Relaxed structures: Pnma Na2S5(110) on I-42d CuInSe2(110)

2 cells of Na2S5(110) on 4 of CuInSe2(110), with [001] along [001]; the film is strained by +1.2% and +0.7% in the plane and −0.5% along its normal. The learned potential PET-MAD placed the film on the substrate, for up to three pairs of terminations. DFT then relaxed up to 6 Å on each side of the interface, with the rest of the substrate held and the rest of the film rigid, and the same atoms of each slab alone.

The interface (44 Cu, 44 In, 48 Na, 120 S and 88 Se atoms), relaxed in r2SCAN+rVV10:
344
Lattice="-9.4933 6.689 0 -9.4262 -13.3781 0 0 0 56" pbc="T T F"
Se -16.367 -5.762 6.577
Se -9.264 -5.762 6.577
Se -11.654 0.927 6.577
Se -4.551 0.927 6.577
Se -11.814 -9.3 6.744
Se -14.204 -2.611 6.744
Se -7.101 -2.611 6.744
Se -9.491 4.078 6.744
In -18.438 -6.863 7.449
In -11.335 -6.863 7.449
In -13.725 -0.174 7.449
In -6.622 -0.174 7.449
Cu -16.252 -3.615 7.465
Cu -9.149 -3.615 7.465
Cu -11.539 3.074 7.465
Cu -4.436 3.074 7.465
Cu -15.611 -6.563 8.686
Cu -8.508 -6.563 8.686
Cu -10.898 0.126 8.686
Cu -3.794 0.126 8.686
Se -15.336 -9.035 8.789
Se -8.233 -9.035 8.789
Se -10.623 -2.346 8.789
Se -3.52 -2.346 8.789
In -10.614 -10.113 8.891
In -13.004 -3.424 8.891
In -5.9 -3.424 8.891
In -8.29 3.265 8.891
Se -13.187 -6 9.021
Se -6.084 -6 9.021
Se -8.474 0.689 9.021
Se -1.371 0.689 9.021
Se -16.635 -5.927 10.79
Se -9.532 -5.927 10.79
Se -11.922 0.762 10.79
Se -4.819 0.762 10.79
In -14.17 -10.001 10.913
In -7.067 -10.001 10.913
Cu -11.825 -6.695 10.897
Cu -4.722 -6.695 10.897
In -9.457 -3.312 10.913
In -2.354 -3.312 10.913
Cu -7.112 -0.006 10.897
Cu -0.009 -0.006 10.897
Se -11.728 -9.105 11.047
Se -14.118 -2.416 11.047
Se -7.015 -2.416 11.047
Se -9.405 4.273 11.047
Se -10.542 -12.441 12.838
Se -12.932 -5.752 12.838
Se -5.829 -5.752 12.838
Se -8.219 0.937 12.838
Cu -10.621 -10.033 12.961
In -15.368 -6.689 12.961
In -8.265 -6.689 12.961
Cu -13.011 -3.344 12.961
Cu -5.908 -3.344 12.961
In -10.655 0 12.961
In -3.552 0 12.961
Cu -8.298 3.345 12.961
Se -8.328 -9.298 13.085
Se -10.718 -2.609 13.085
Se -3.614 -2.609 13.085
Se -6.005 4.08 13.085
Se -11.879 -9.298 14.884
Se -14.269 -2.609 14.884
Se -7.166 -2.609 14.884
Se -9.556 4.08 14.884
Cu -7.07 -10.034 15.007
In -11.816 -6.689 15.007
In -4.713 -6.689 15.007
Cu -9.46 -3.344 15.007
Cu -2.357 -3.344 15.007
In -7.103 0 15.007
In 0 0 15.007
Cu -4.747 3.344 15.007
Se -16.483 -5.752 15.131
Se -9.38 -5.752 15.131
Se -11.77 0.937 15.131
Se -4.667 0.937 15.131
Se -15.288 -9.096 16.929
Se -8.185 -9.096 16.929
Se -10.575 -2.407 16.929
Se -3.472 -2.407 16.929
In -10.621 -10.033 17.053
Cu -15.368 -6.689 17.053
Cu -8.265 -6.689 17.053
In -13.011 -3.344 17.053
In -5.908 -3.344 17.053
Cu -10.655 0 17.053
Cu -3.552 0 17.053
In -8.298 3.345 17.053
Se -13.074 -5.954 17.176
Se -5.971 -5.954 17.176
Se -8.361 0.735 17.176
Se -1.258 0.735 17.176
Se -16.626 -5.954 18.975
Se -9.523 -5.954 18.975
Se -11.913 0.735 18.975
Se -4.809 0.735 18.975
In -7.07 -10.034 19.099
Cu -11.816 -6.689 19.099
Cu -4.713 -6.689 19.099
In -9.46 -3.344 19.099
In -2.357 -3.344 19.099
Cu -7.103 0 19.099
Cu 0 0 19.099
In -4.747 3.344 19.099
Se -11.737 -9.096 19.222
Se -14.127 -2.407 19.222
Se -7.024 -2.407 19.222
Se -9.414 4.282 19.222
Se -10.542 -12.441 21.021
Se -12.932 -5.752 21.021
Se -5.829 -5.752 21.021
Se -8.219 0.937 21.021
Cu -10.621 -10.033 21.144
In -15.368 -6.689 21.144
In -8.265 -6.689 21.144
Cu -13.011 -3.344 21.144
Cu -5.908 -3.344 21.144
In -10.655 0 21.144
In -3.552 0 21.144
Cu -8.298 3.345 21.144
Se -8.328 -9.298 21.268
Se -10.718 -2.609 21.268
Se -3.614 -2.609 21.268
Se -6.005 4.08 21.268
Se -7.204 -2.59 22.977
Se -11.87 -9.29 23.081
Se -14.314 -2.664 23.061
In -14.178 -0.075 23.136
Se -9.521 4.099 23.079
In -9.439 -13.348 23.216
Cu -14.179 -10.011 23.228
Cu -7.126 -10.044 23.228
Cu -9.497 -3.395 23.23
Cu -2.344 -3.243 23.221
In -7.097 0.017 23.204
Se -11.79 1.017 23.215
In -11.956 -6.683 23.261
Se -9.473 -5.816 23.313
Se -4.652 0.94 23.347
Se -16.481 -5.766 23.353
In -5.677 -3.362 24.973
Se -10.794 -2.308 24.967
Cu -10.464 0.091 24.99
Se -15.272 -8.998 25.137
Se -6.175 -5.916 25.123
Se -8.166 -9.024 25.168
Se -3.36 -2.262 25.18
In -10.591 -9.923 25.292
In -13.162 -3.353 25.32
In -8.246 3.385 25.251
Cu -3.648 0.207 25.447
Se -8.244 0.774 25.434
Se -1.261 0.814 25.378
Cu -8.532 -6.615 25.456
Cu -15.534 -6.533 25.46
Se -13.154 -5.941 25.47
In -9.154 -3.984 25.989
Cu -14.099 -0.295 26.423
Cu -18.508 -6.83 26.742
In -4.4 2.96 26.744
Se -7.228 -2.453 26.795
Se -11.954 0.56 26.776
In -11.56 3.05 27.034
In -7.216 -10.148 27.343
Cu -6.889 -0.026 27.328
Se -11.763 -9.058 27.439
Cu -11.983 -6.567 27.513
Se -16.506 -5.986 27.549
Se -9.603 -5.965 27.521
Se -14.267 -2.385 27.5
Se -9.308 4.263 27.46
Se -4.629 0.609 27.586
S -4.925 -3.396 28.673
S -9.599 -0.192 28.672
Na -8.553 -3.109 29.093
Na -13.23 0.278 29.137
S -8.488 -9.242 29.409
S -13.126 -5.918 29.352
S -2.975 -3.53 29.488
S -7.667 -0.31 29.468
S -6.435 -6.196 29.963
S -11.18 -2.856 30.034
S -6.156 -4.128 30.138
S -10.879 -0.791 30.178
Na -13.985 -3.266 30.434
Na -9.333 -6.45 30.481
Na -2.118 -1.192 30.707
Na -6.849 2.031 30.675
S -7.392 -10.084 30.945
S -12.172 -6.708 30.995
S -12.56 -8.784 31.145
S -17.315 -5.445 31.126
S -5.135 -7.084 31.322
S -9.847 -3.724 31.374
S -4.97 -1.352 31.799
S -9.733 1.998 31.78
S -11.084 -12.202 31.923
S -6.437 4.459 31.864
Na -7.983 -1.493 32.029
Na -12.722 1.829 32.057
Na -10.132 -9.609 32.55
Na -14.819 -6.328 32.502
S -13.966 -9.095 32.644
S -9.18 -12.384 32.675
S -5.705 0.363 32.687
S -10.48 3.717 32.658
S -8.74 -7.212 33.198
S -13.496 -3.882 33.203
S -4.831 -2.809 33.277
S -9.582 0.56 33.276
S -6.639 -3.824 33.375
S -11.376 -0.477 33.383
Na -8.338 5.118 33.937
Na -5.969 -6.673 33.969
Na -10.719 -3.327 33.981
Na -3.595 1.781 33.962
S -9.918 -6.126 34.514
S -14.667 -2.78 34.508
S -7.895 -2.753 34.609
S -12.642 0.591 34.609
S -11.778 -7.035 34.697
S -16.524 -3.691 34.697
S -2.685 -0.808 35.128
S -7.432 2.537 35.128
S -10.894 -10.242 35.248
S -15.64 -6.897 35.248
Na -6.562 -0.305 35.276
Na -11.308 3.04 35.276
Na -8.696 -8.349 35.974
Na -13.442 -5.004 35.974
S -0.814 -0.948 35.991
S -5.561 2.397 35.991
S -11.621 -8.531 36.137
S -16.368 -5.186 36.137
S -6.848 -6.295 36.629
S -11.594 -2.951 36.629
S -4.101 -1.209 36.584
S -8.848 2.135 36.584
S -4.371 -3.268 36.668
S -9.118 0.077 36.668
Na -9.629 -11.858 37.291
Na -14.375 -8.514 37.291
Na -7.285 -3.504 37.285
Na -12.032 -0.16 37.285
S -5.445 -7.079 37.918
S -10.191 -3.735 37.918
S -10.459 -5.798 38.022
S -2.974 -4.059 37.961
S -15.206 -2.453 38.022
S -7.721 -0.715 37.961
S -2.951 1.527 38.442
S -7.697 4.871 38.442
S -9.007 -9.387 38.593
S -13.754 -6.043 38.593
Na -5.884 1.352 38.611
Na -10.63 4.696 38.611
S -13.102 -10.136 39.326
S -17.849 -6.791 39.326
Na -7.996 -6.694 39.31
Na -12.743 -3.349 39.31
S -7.145 -9.54 39.467
S -11.892 -6.195 39.467
S -2.809 0.043 39.889
S -7.556 3.388 39.889
S -6.685 -4.233 39.961
S -11.431 -0.889 39.961
S -4.623 -0.944 40.022
S -9.37 2.4 40.022
Na -10.973 -8.74 40.627
Na -15.72 -5.396 40.627
Na -3.893 -3.726 40.626
Na -8.639 -0.381 40.626
S -7.902 -3.17 41.245
S -12.648 0.174 41.245
S -5.849 0.15 41.276
S -10.596 3.495 41.276
S -9.732 -4.132 41.365
S -14.479 -0.787 41.365
S -10.066 -11.282 41.796
S -14.812 -7.938 41.796
S -8.848 -7.339 41.915
S -13.595 -3.994 41.915
Na -4.516 2.599 41.943
Na -9.263 5.943 41.943
Na -6.65 -5.445 42.641
Na -11.397 -2.101 42.641
S -8.195 -11.422 42.659
S -12.941 -8.078 42.659
S -9.575 -5.627 42.804
S -14.322 -2.283 42.804
S -11.482 -11.684 43.251
S -16.229 -8.339 43.251
S -4.802 -3.392 43.296
S -2.325 -0.365 43.336
S -9.549 -0.047 43.296
S -7.072 2.98 43.336
Na -7.605 -9 43.925
Na -12.351 -5.655 43.925
Na -5.219 -0.602 43.954
Na -9.966 2.742 43.954
S -3.388 -4.171 44.581
S -0.87 -1.151 44.563
S -8.135 -0.826 44.581
S -5.616 2.193 44.563
S -8.431 -2.882 44.684
S -13.177 0.463 44.684
S -10.323 -8.958 45.193
S -6.963 -6.548 45.207
S -15.07 -5.613 45.193
S -11.71 -3.204 45.207
Na -13.282 -9.059 45.432
Na -18.029 -5.715 45.432
Na -6.007 -3.827 45.921
Na -10.754 -0.482 45.921
S -11.114 -7.235 45.977
S -15.861 -3.891 45.977
S -5.125 -6.655 46.128
S -9.872 -3.311 46.128
S -10.286 -10.433 46.662
S -15.033 -7.089 46.662
S -4.718 -1.352 46.744
S -2.67 1.879 46.676
S -9.464 1.992 46.744
S -7.417 5.224 46.676
Na -8.958 -5.957 47.046
Na -13.704 -2.613 47.046
Na -1.869 -0.894 47.091
Na -6.615 2.45 47.091
S -3.972 2.767 47.956
S -8.719 6.111 47.956
S -7.803 -1.317 48.087
S -5.935 -0.343 48.083
S -12.549 2.028 48.087
S -10.682 3.002 48.083
S -7.022 -4.569 48.508
S -11.768 -1.225 48.508
Na -4.996 -2.854 49.09
Na -9.742 0.49 49.09
S -7.81 -2.91 49.435
S -12.557 0.435 49.435

The strained slab of Pnma Na2S5(110) alone (48 Na and 120 S atoms), relaxed in r2SCAN+rVV10:
168
Lattice="-9.4933 6.689 0 -9.4262 -13.3781 0 0 0 34.56" pbc="T T F"
S -4.665 -3.49 6.786
S -9.412 -0.145 6.784
Na -8.476 -2.828 7.093
Na -13.221 0.517 7.094
S -2.831 -3.667 7.715
S -7.579 -0.323 7.715
S -6.451 -6.078 8.14
S -6.144 -4.005 8.143
S -11.198 -2.735 8.139
S -10.89 -0.661 8.143
S -8.673 -8.956 8.244
S -13.422 -5.612 8.244
Na -9.356 -6.409 9.143
Na -14.103 -3.064 9.143
Na -2.152 -1.349 9.17
Na -6.899 1.996 9.169
S -5.064 -6.892 9.457
S -9.811 -3.548 9.457
S -7.47 -9.882 9.611
S -12.562 -8.603 9.56
S -12.217 -6.537 9.61
S -17.307 -5.259 9.562
S -4.972 -1.391 10.103
S -9.719 1.954 10.103
S -1.699 1.113 10.227
S -6.446 4.457 10.226
Na -7.935 -1.499 10.299
Na -12.681 1.846 10.3
Na -10.132 -9.583 10.787
Na -14.879 -6.238 10.789
S -9.227 -12.411 11.021
S -13.974 -9.066 11.02
S -5.687 0.31 11.028
S -10.433 3.654 11.029
S -4.867 -2.88 11.545
S -9.614 0.464 11.545
S -6.698 -3.858 11.621
S -11.445 -0.513 11.62
S -8.728 -7.174 11.691
S -13.474 -3.829 11.691
Na -5.958 -6.675 12.261
Na -10.704 -3.33 12.261
Na -3.586 1.77 12.276
Na -8.332 5.114 12.276
S -9.976 -6.091 12.939
S -7.913 -2.811 12.924
S -14.723 -2.746 12.939
S -12.659 0.533 12.924
S -11.796 -7.093 13.013
S -16.542 -3.749 13.013
S -2.703 -0.866 13.444
S -7.45 2.479 13.444
S -10.912 -10.3 13.563
S -15.658 -6.956 13.563
Na -6.58 -0.363 13.591
Na -11.326 2.982 13.591
Na -8.714 -8.407 14.289
Na -13.46 -5.062 14.289
S -0.832 -1.006 14.307
S -5.579 2.339 14.307
S -11.639 -8.589 14.452
S -16.386 -5.244 14.452
S -6.865 -6.353 14.944
S -11.612 -3.009 14.944
S -4.119 -1.267 14.899
S -8.866 2.077 14.899
S -4.389 -3.326 14.983
S -9.136 0.018 14.983
Na -9.647 -11.916 15.606
Na -14.393 -8.572 15.606
Na -7.303 -3.562 15.6
Na -12.05 -0.218 15.6
S -5.463 -7.138 16.234
S -10.209 -3.793 16.234
S -10.477 -5.856 16.338
S -2.992 -4.117 16.277
S -15.224 -2.511 16.338
S -7.739 -0.773 16.277
S -2.968 1.469 16.757
S -7.715 4.813 16.757
S -9.025 -9.446 16.909
S -13.772 -6.101 16.909
Na -5.902 1.294 16.926
Na -10.648 4.638 16.926
S -13.12 -10.194 17.642
S -17.867 -6.849 17.642
Na -8.014 -6.752 17.625
Na -12.761 -3.408 17.625
S -7.163 -9.598 17.782
S -11.91 -6.253 17.782
S -2.827 -0.015 18.204
S -7.574 3.329 18.204
S -6.703 -4.291 18.276
S -4.641 -1.002 18.337
S -11.449 -0.947 18.276
S -9.388 2.342 18.337
Na -10.991 -8.798 18.943
Na -15.738 -5.454 18.943
Na -3.911 -3.784 18.941
Na -8.657 -0.44 18.941
S -7.92 -3.228 19.561
S -12.666 0.116 19.561
S -5.867 0.092 19.591
S -10.614 3.437 19.591
S -9.75 -4.19 19.68
S -14.497 -0.845 19.68
S -10.084 -11.341 20.111
S -14.83 -7.996 20.111
S -8.866 -7.397 20.231
S -13.613 -4.052 20.231
Na -4.534 2.54 20.259
Na -9.281 5.885 20.259
S -8.213 -11.48 20.974
S -12.959 -8.136 20.974
Na -6.668 -5.503 20.957
Na -11.415 -2.159 20.957
S -9.593 -5.685 21.119
S -14.34 -2.341 21.119
S -11.5 -11.742 21.567
S -16.246 -8.397 21.567
S -4.82 -3.45 21.612
S -9.566 -0.106 21.612
S -2.343 -0.423 21.651
S -7.09 2.922 21.651
Na -7.623 -9.058 22.24
Na -12.369 -5.714 22.24
Na -5.237 -0.661 22.27
Na -9.983 2.684 22.27
S -3.406 -4.229 22.896
S -0.887 -1.209 22.878
S -8.153 -0.884 22.896
S -5.634 2.135 22.878
S -8.449 -2.94 22.999
S -13.195 0.405 22.999
S -10.341 -9.016 23.509
S -6.981 -6.606 23.522
S -15.088 -5.671 23.509
S -11.728 -3.262 23.522
Na -13.3 -9.117 23.747
Na -18.047 -5.773 23.747
Na -6.025 -3.885 24.237
Na -10.772 -0.54 24.237
S -11.132 -7.293 24.293
S -15.879 -3.949 24.293
S -5.143 -6.713 24.444
S -9.89 -3.369 24.444
S -10.304 -10.492 24.977
S -15.051 -7.147 24.977
S -2.688 1.821 24.992
S -7.434 5.166 24.992
S -4.736 -1.41 25.059
S -9.482 1.934 25.059
Na -8.975 -6.015 25.361
Na -13.722 -2.671 25.361
Na -1.887 -0.953 25.407
Na -6.633 2.392 25.407
S -3.99 2.708 26.271
S -8.737 6.053 26.271
S -7.821 -1.375 26.402
S -5.953 -0.401 26.398
S -12.567 1.969 26.402
S -10.7 2.944 26.398
S -7.039 -4.628 26.823
S -11.786 -1.283 26.823
Na -5.014 -2.912 27.406
Na -9.76 0.432 27.406
S -7.828 -2.968 27.75
S -12.575 0.377 27.75
